Relaxed point defects in MgSe (P63mc)

Each is one defect in a periodic cell, named by the atoms that it adds and removes. Nearby atoms may have rearranged, and its site needn't be the most stable one. Unless it was free, the lattice is the bulk crystal's, which may come from another functional.

One interstitial Zn atom (Mg48Se48Zn, charge +2), loosely relaxed in r2SCAN+rVV10:
97
Lattice="0 0 13.5781 12.6305 7.2922 0 0 14.5844 0" pbc="T T T"
Zn 12.625 7.298 1.833
Se 4.258 2.479 2.514
Se 2.114 6.057 2.512
Se 6.332 6.12 2.512
Se 10.6 6.135 2.477
Se 12.626 9.629 2.47
Se 4.167 9.738 2.513
Se 8.358 9.771 2.514
Se 10.502 13.349 2.511
Se 2.032 13.427 2.48
Se 6.286 13.416 2.513
Se 8.45 17.028 2.514
Se 12.623 16.965 2.514
Mg 8.313 4.813 3.388
Mg 4.235 4.9 3.365
Mg 2.099 8.48 3.368
Mg 6.272 8.537 3.364
Mg 4.314 12.102 3.392
Mg 8.379 12.192 3.365
Mg 12.622 12.271 3.382
Mg 6.341 15.833 3.367
Mg 10.517 15.771 3.37
Mg 2.257 1.318 3.479
Mg 10.363 8.61 3.475
Mg 12.627 19.272 3.486
Se 4.209 4.874 5.918
Se 8.432 4.885 5.916
Se 2.091 8.517 5.921
Se 6.303 8.526 5.917
Se 12.621 12.139 5.912
Se 4.182 12.177 5.918
Se 8.402 12.167 5.917
Se 6.309 15.82 5.919
Se 10.523 15.808 5.922
Se 2.101 1.23 5.988
Se 10.511 8.521 5.986
Se 12.622 19.454 5.993
Mg 2.103 6.087 6.74
Mg 6.305 6.097 6.743
Mg 4.195 9.727 6.746
Mg 6.308 13.392 6.743
Mg 10.51 13.378 6.74
Mg 8.418 17.021 6.745
Mg 4.228 2.46 6.779
Mg 10.51 6.087 6.813
Mg 12.621 9.74 6.812
Mg 8.384 9.752 6.775
Mg 2.103 13.378 6.812
Mg 12.622 16.999 6.788
Se 4.205 2.445 9.34
Se 2.105 6.097 9.301
Se 6.306 6.093 9.302
Se 4.207 9.73 9.305
Se 8.414 9.739 9.337
Se 6.316 13.389 9.302
Se 10.516 13.388 9.301
Se 8.414 17.02 9.305
Se 12.626 17.035 9.349
Se 10.512 6.085 9.378
Se 12.624 9.744 9.375
Se 2.109 13.379 9.378
Mg 2.108 1.235 10.148
Mg 4.203 4.884 10.126
Mg 8.383 4.855 10.114
Mg 2.106 8.521 10.131
Mg 6.307 8.517 10.127
Mg 10.509 8.527 10.147
Mg 4.238 12.15 10.112
Mg 8.416 12.176 10.123
Mg 12.626 12.204 10.111
Mg 6.314 15.81 10.128
Mg 10.515 15.811 10.127
Mg 12.626 19.456 10.163
Se 8.335 4.829 12.694
Se 4.184 4.873 12.701
Se 6.327 8.511 12.703
Se 2.101 8.55 12.705
Se 4.285 12.126 12.692
Se 8.433 12.166 12.7
Se 12.623 12.269 12.69
Se 6.292 15.804 12.703
Se 10.517 15.842 12.703
Se 2.071 1.223 12.757
Se 10.546 8.515 12.755
Se 12.627 19.508 12.772
Mg 10.415 6.04 13.367
Mg 12.621 9.862 13.366
Mg 2.208 13.338 13.37
Mg 4.214 2.459 13.52
Mg 2.117 6.13 13.514
Mg 6.271 6.094 13.514
Mg 4.224 9.707 13.516
Mg 8.402 9.75 13.519
Mg 6.349 13.389 13.515
Mg 10.498 13.422 13.515
Mg 8.397 16.995 13.518
Mg 12.625 17.029 13.52

One interstitial Zn atom (Mg48Se48Zn), relaxed in r2SCAN+rVV10:
97
Lattice="0 0 13.5781 12.6305 7.2922 0 0 14.5844 0" pbc="T T T"
Mg 4.202 2.429 0.032
Mg 2.102 6.083 0.022
Mg 6.312 6.075 0.02
Mg 0.001 9.737 0.032
Mg 4.214 9.726 0.022
Mg 8.426 9.722 0.029
Mg 6.318 13.367 0.022
Mg 10.528 13.376 0.021
Mg 8.416 17.017 0.021
Se 0 2.532 2.513
Se 10.441 6.03 2.509
Se 2.197 13.325 2.513
Se 4.185 2.421 2.606
Se 2.108 6.109 2.589
Se 6.293 6.068 2.586
Se 4.233 9.71 2.589
Se 8.446 9.712 2.602
Se 0.004 9.762 2.605
Se 6.345 13.361 2.589
Se 10.525 13.403 2.588
Se 8.4 17.001 2.587
Mg 2.045 1.183 3.368
Mg 8.383 4.84 3.39
Mg 0 4.911 3.39
Mg 4.191 4.858 3.399
Mg 2.107 8.533 3.4
Mg 6.332 8.497 3.398
Mg 10.585 8.473 3.355
Mg 4.255 12.134 3.393
Mg 8.444 12.149 3.399
Mg 0.005 12.237 3.365
Mg 6.299 15.791 3.4
Mg 10.527 15.829 3.399
Zn 12.624 7.3 4.759
Se 2.165 1.256 6.049
Se 4.213 4.874 5.972
Se 8.406 4.856 5.969
Se 2.105 8.495 5.972
Se 6.294 8.512 5.97
Se 10.454 8.545 6.041
Se 4.213 12.151 5.97
Se 8.408 12.164 5.971
Se 12.624 12.163 5.968
Se 6.323 15.802 5.973
Se 10.518 15.788 5.971
Se 12.628 19.373 6.047
Mg 4.284 2.478 6.847
Mg 2.108 6.072 6.798
Mg 6.31 6.089 6.798
Mg 10.486 6.055 6.837
Mg 4.196 9.72 6.799
Mg 8.337 9.768 6.845
Mg 12.621 9.763 6.839
Mg 2.134 13.352 6.84
Mg 6.311 13.38 6.799
Mg 10.513 13.366 6.798
Mg 12.627 16.928 6.846
Mg 8.425 17.009 6.798
Se 4.232 2.446 9.404
Se 2.111 6.079 9.368
Se 6.308 6.085 9.367
Se 10.516 6.074 9.392
Se 4.203 9.716 9.368
Se 8.393 9.739 9.403
Se 12.624 9.73 9.394
Se 2.108 13.368 9.395
Se 6.319 13.379 9.368
Se 10.514 13.372 9.367
Se 8.423 17.008 9.367
Se 12.628 16.989 9.404
Mg 2.117 1.227 10.189
Mg 4.211 4.873 10.217
Mg 8.399 4.852 10.19
Mg 2.109 8.5 10.218
Mg 6.301 8.507 10.217
Mg 10.504 8.517 10.194
Mg 4.226 12.145 10.187
Mg 8.414 12.166 10.217
Mg 12.627 12.176 10.187
Mg 6.324 15.8 10.217
Mg 10.517 15.793 10.219
Mg 12.627 19.429 10.193
Se 8.393 4.848 12.746
Se -0.001 4.894 12.743
Se 4.238 12.14 12.743
Se 2.105 1.219 12.752
Se 4.204 4.863 12.785
Se 2.105 8.514 12.786
Se 6.317 8.507 12.785
Se 10.524 8.511 12.757
Se 0.004 12.158 12.756
Se 8.425 12.156 12.784
Se 6.311 15.799 12.786
Se 10.526 15.807 12.787
Mg 0.001 2.46 13.54
Mg 10.504 6.065 13.539
Mg 2.132 13.361 13.541

One interstitial Zn atom (Mg48Se48Zn, charge +1, atomic moments summing to 0.5 μB), loosely relaxed in r2SCAN+rVV10:
97
Lattice="0 0 13.5781 12.6305 7.2922 0 0 14.5844 0" pbc="T T T"
Se 0.001 2.458 2.559
Se 4.248 2.451 2.557
Se 2.108 6.079 2.559
Se 6.31 6.077 2.558
Se 10.5 6.061 2.558
Se 0 9.679 2.557
Se 4.21 9.717 2.559
Se 8.381 9.745 2.556
Se 2.132 13.353 2.558
Se 6.32 13.37 2.559
Se 10.522 13.371 2.559
Se 8.419 17.008 2.558
Mg 10.479 8.533 3.275
Mg 0.001 12.103 3.278
Mg 2.149 15.822 3.281
Mg 8.391 4.843 3.375
Mg 0 4.892 3.378
Mg 4.209 4.877 3.384
Mg 2.119 8.498 3.385
Mg 6.299 8.497 3.384
Mg 4.239 12.135 3.378
Mg 8.42 12.171 3.385
Mg 6.33 15.79 3.385
Mg 10.51 15.79 3.384
Zn 12.623 7.292 4.83
Se 2.055 1.186 5.96
Se 8.384 4.84 5.951
Se 4.187 4.85 5.957
Se 2.102 8.523 5.958
Se 6.326 8.492 5.956
Se 10.563 8.478 5.957
Se 4.235 12.132 5.953
Se 8.434 12.143 5.957
Se 12.625 12.184 5.953
Se 6.295 15.785 5.957
Se 10.518 15.815 5.957
Se 12.625 19.493 5.958
Mg 4.24 2.447 6.801
Mg 2.103 6.096 6.791
Mg 6.289 6.064 6.79
Mg 4.224 9.705 6.791
Mg 8.38 9.74 6.801
Mg 6.332 13.357 6.791
Mg 10.518 13.389 6.791
Mg 8.398 16.997 6.791
Mg 12.625 16.972 6.801
Mg 12.623 9.826 6.88
Mg 2.192 13.31 6.879
Mg 10.426 20.602 6.879
Se 4.2 2.424 9.351
Se 2.1 6.079 9.351
Se 6.308 6.07 9.351
Se 10.518 6.072 9.41
Se 4.212 9.719 9.351
Se 8.424 9.716 9.352
Se 12.627 9.724 9.41
Se 2.105 13.364 9.41
Se 6.316 13.363 9.351
Se 10.524 13.371 9.351
Se 8.412 17.011 9.351
Se 12.627 17.021 9.352
Mg 2.113 1.219 10.215
Mg 8.393 4.845 10.196
Mg 4.201 4.863 10.173
Mg 2.108 8.507 10.173
Mg 6.31 8.498 10.173
Mg 10.51 8.511 10.216
Mg 4.231 12.137 10.195
Mg 8.422 12.155 10.173
Mg 12.627 12.178 10.196
Mg 6.313 15.791 10.173
Mg 10.516 15.799 10.173
Mg 12.627 19.43 10.215
Se 4.207 4.862 12.74
Se 2.106 8.506 12.74
Se 6.313 8.503 12.739
Se 8.421 12.155 12.74
Se 6.315 15.795 12.74
Se 10.521 15.799 12.74
Se 2.108 1.216 12.778
Se -0.001 4.872 12.756
Se 8.408 4.854 12.755
Se 10.521 8.508 12.778
Se -0.001 12.149 12.778
Se 4.221 12.145 12.755
Mg 0 2.447 13.553
Mg 4.227 2.439 13.557
Mg 2.109 6.08 13.564
Mg 6.307 6.077 13.562
Mg 10.509 6.067 13.552
Mg -0.001 9.701 13.557
Mg 4.211 9.714 13.563
Mg 8.401 9.733 13.556
Mg 2.121 13.358 13.552
Mg 6.321 13.37 13.563
Mg 10.52 13.373 13.563
Mg 8.418 17.007 13.563
